Relaxed structures: GaAs/In0.6875Ga0.3125P on AlAs(001)

Each layer is strained to the substrate's lattice, and an alloy is one quasirandom cell.

Bulk In0.6875Ga0.3125P, strained in its (001) plane (5 Ga, 11 In and 16 P atoms), relaxed in r2SCAN+rVV10:
32
Lattice="8.0115 0 0 0 8.0115 0 0 0 11.6581" pbc="T T T"
In 4.023 4.024 0.644
In 7.995 4.026 0.64
Ga 4.025 7.994 0.644
In 7.996 7.989 0.642
P 2.115 0 2.06
P 2.003 4.003 2.132
P 5.899 7.999 2.089
P 6.01 4.011 2.161
In 2.045 1.996 3.644
In 2.048 6.014 3.636
In 5.972 6.014 3.644
In 5.97 1.994 3.651
P 0.003 1.991 5.129
P 8.007 6.021 5.1
P 4.019 5.909 5.223
P 4.005 2.105 5.252
In 7.991 4.024 6.643
In 4.025 7.997 6.638
In 7.989 7.995 6.639
Ga 4.021 4.026 6.653
P 2.107 4.104 8.047
P 5.899 4.006 8.13
P 2.002 7.915 8.107
P 6.004 0.003 8.19
In 2.034 2.009 9.473
Ga 5.965 2.001 9.479
Ga 2.042 6.009 9.466
Ga 5.974 6.011 9.472
P 0.004 5.995 10.724
P 7.907 2.013 10.809
P 4.007 6.1 10.842
P 4.099 1.908 10.926

A superlattice of the two layers (24 As, 30 Ga, 18 In and 24 P atoms), relaxed in r2SCAN:
96
Lattice="8.0115 0 0 0 8.0115 0 0 0 34.3987" pbc="T T T"
Ga 0.004 4.001 0.707
Ga 4.001 4.001 0.744
Ga 0.005 0.003 0.751
Ga 4.001 0.003 0.764
As 1.994 4.002 2.139
As 6.017 4.004 2.13
As 2 0.003 2.161
As 6.012 0.001 2.152
Ga 6.012 2.006 3.545
Ga 2 6.005 3.546
Ga 6.012 6.005 3.542
Ga 2 2.006 3.552
As 4.008 2.005 4.948
As -0.001 6.007 4.95
As 4.007 6.006 4.946
As 8.01 2.004 4.953
Ga 4.007 -0.001 6.351
Ga 0 4.006 6.351
Ga 4.007 4.006 6.35
Ga 0 8.011 6.352
As 2.003 4.006 7.748
As 6.01 4.006 7.75
As 2.001 0 7.755
As 6.011 -0.001 7.756
Ga 2.001 2.007 9.154
Ga 6.012 2.007 9.154
Ga 2.001 6.004 9.153
Ga 6.012 6.004 9.154
As 4.007 2.008 10.547
As 4.007 6.002 10.546
As 0 2.015 10.562
As 0 5.996 10.561
Ga 0 8.011 11.94
Ga 4.007 8.01 11.932
Ga 0 4.006 11.992
Ga 4.007 4.006 11.956
As 2.008 8.009 13.327
As 6.006 8.01 13.331
As 2.025 4.007 13.382
As 5.989 4.007 13.385
Ga 2.023 1.976 14.753
Ga 5.992 1.977 14.76
Ga 2.023 6.034 14.762
Ga 5.992 6.034 14.765
As 0.005 1.984 16.104
As 0.003 6.027 16.115
As 4.003 1.903 16.184
As 4.006 6.107 16.194
Ga 4.004 0.004 17.722
In 0.008 4 17.706
In 4.002 4 17.698
In 0.007 0.005 17.768
P 2.128 0.005 19.169
P 5.888 0.016 19.151
P 2.008 4.002 19.215
P 6.008 3.99 19.194
In 2.048 2.005 20.731
In 5.966 2.005 20.726
In 2.051 6.009 20.718
In 5.968 6.008 20.669
P 7.992 6.022 22.147
P 8.01 1.993 22.195
P 4.009 2.11 22.323
P 4.035 5.907 22.276
Ga 4.026 4.031 23.709
In 7.986 4.029 23.693
In 4.028 7.995 23.688
In 7.983 7.992 23.693
P 2.107 4.107 25.086
P 6.001 0.003 25.243
P 5.899 4.007 25.176
P 2.003 7.914 25.152
In 2.036 2.014 26.512
Ga 5.963 2.006 26.522
Ga 2.043 6.006 26.502
Ga 5.971 6.008 26.512
P 0.003 5.981 27.748
P 7.906 2.028 27.839
P 4.007 6.092 27.878
P 4.099 1.915 27.968
In 7.988 4.032 29.342
Ga 4.028 7.989 29.324
In 7.993 7.985 29.29
In 4.026 4.027 29.354
P 2.096 8.007 30.7
P 5.918 7.983 30.745
P 1.998 4.006 30.83
P 6.012 4.024 30.879
In 2.021 1.966 32.293
In 5.991 1.963 32.306
In 2.022 6.041 32.299
In 5.991 6.041 32.353
P 0.004 1.976 33.823
P 0.014 6.033 33.84
P 4.002 1.991 33.859
P 3.991 6.019 33.878
